Relaxed crystal structures

La2Ir2Br (P-6m2), relaxed in r2SCAN+rVV10:
{"group": "P-6m2", "cell": {"a": 4.307, "c": 8.392}, "sites": [["La", "2g", 0, 0, 0.225], ["Ir", "1c", "1/3", "2/3", 0], ["Ir", "1e", "2/3", "1/3", 0], ["Br", "1d", "1/3", "2/3", 0.5]]}

LaIr2Si2 (I4/mmm), relaxed in r2SCAN+rVV10:
{"group": "I4/mmm", "cell": {"a": 4.115, "c": 10.33}, "sites": [["La", "2a", 0, 0, 0], ["Ir", "4d", 0, 0.5, 0.25], ["Si", "4e", 0, 0, 0.3711]]}

La2Ir2I (P-6m2), relaxed in r2SCAN+rVV10:
{"group": "P-6m2", "cell": {"a": 4.328, "c": 8.778}, "sites": [["La", "2g", 0, 0, 0.2143], ["Ir", "1c", "1/3", "2/3", 0], ["Ir", "1e", "2/3", "1/3", 0], ["I", "1d", "1/3", "2/3", 0.5]]}

La2IrI (R-3m), relaxed in r2SCAN+rVV10:
{"group": "R-3m", "cell": {"a": 4.224, "c": 24.474}, "sites": [["La", "6c", 0, 0, 0.2713], ["Ir", "3a", 0, 0, 0], ["I", "3b", 0, 0, 0.5]]}

La2IrI (P63/mmc), relaxed in r2SCAN+rVV10:
{"group": "P6_3/mmc", "cell": {"a": 4.219, "c": 16.334}, "sites": [["La", "4f", "1/3", "2/3", 0.0932], ["Ir", "2a", 0, 0, 0], ["I", "2d", "1/3", "2/3", 0.75]]}

CaLaIrI (P-3m1), relaxed in r2SCAN+rVV10:
{"group": "P-3m1", "cell": {"a": 4.198, "c": 15.646}, "sites": [["La", "2d", "1/3", "2/3", 0.0983], ["Ca", "2d", "1/3", "2/3", 0.4093], ["Ir", "1a", 0, 0, 0], ["Ir", "1b", 0, 0, 0.5], ["I", "2d", "1/3", "2/3", 0.739]]}

Ca2IrI (R-3m), relaxed in r2SCAN+rVV10:
{"group": "R-3m", "cell": {"a": 4.164, "c": 22.454}, "sites": [["Ca", "6c", 0, 0, 0.2687], ["Ir", "3a", 0, 0, 0], ["I", "3b", 0, 0, 0.5]]}

LaYIrI (P-3m1), relaxed in r2SCAN+rVV10:
{"group": "P-3m1", "cell": {"a": 4.151, "c": 15.896}, "sites": [["La", "2d", "1/3", "2/3", 0.0977], ["Y", "2d", "1/3", "2/3", 0.4133], ["Ir", "1a", 0, 0, 0], ["Ir", "1b", 0, 0, 0.5], ["I", "2d", "1/3", "2/3", 0.7397]]}

La2IrPtI (P-6m2), relaxed in r2SCAN+rVV10:
{"group": "P-6m2", "cell": {"a": 4.329, "c": 8.838}, "sites": [["La", "2g", 0, 0, 0.2196], ["Pt", "1c", "1/3", "2/3", 0], ["Ir", "1e", "2/3", "1/3", 0], ["I", "1d", "1/3", "2/3", 0.5]]}

La2Ir2Si2I (I4/mmm), relaxed in r2SCAN+rVV10:
{"group": "I4/mmm", "cell": {"a": 4.032, "c": 20.61}, "sites": [["La", "4e", 0, 0, 0.3748], ["Ir", "4d", 0, 0.5, 0.25], ["Si", "4e", 0, 0, 0.1873], ["I", "2a", 0, 0, 0]]}

La2OsIrI (P-6m2), relaxed in r2SCAN+rVV10:
{"group": "P-6m2", "cell": {"a": 4.34, "c": 8.816}, "sites": [["La", "2g", 0, 0, 0.2115], ["Os", "1c", "1/3", "2/3", 0], ["Ir", "1e", "2/3", "1/3", 0], ["I", "1d", "1/3", "2/3", 0.5]]}

La2IrI (P-3m1), relaxed in r2SCAN+rVV10:
{"group": "P-3m1", "cell": {"a": 4.212, "c": 8.326}, "sites": [["La", "2d", "1/3", "2/3", 0.1832], ["Ir", "1a", 0, 0, 0], ["I", "1b", 0, 0, 0.5]]}

La2IrI (R-3m), relaxed in LDA:
{"group": "R-3m", "cell": {"a": 4.133, "c": 48.579}, "sites": [["La", "6c", 0, 0, 0.302], ["La", "6c", 0, 0, 0.1979], ["Ir", "3a", 0, 0, 0], ["Ir", "3b", 0, 0, 0.5], ["I", "6c", 0, 0, 0.4158]]}

La2IrI (R-3m), relaxed in r2SCAN+rVV10:
{"group": "R-3m", "cell": {"a": 4.213, "c": 49.546}, "sites": [["La", "6c", 0, 0, 0.3025], ["La", "6c", 0, 0, 0.1973], ["Ir", "3a", 0, 0, 0], ["Ir", "3b", 0, 0, 0.5], ["I", "6c", 0, 0, 0.4157]]}
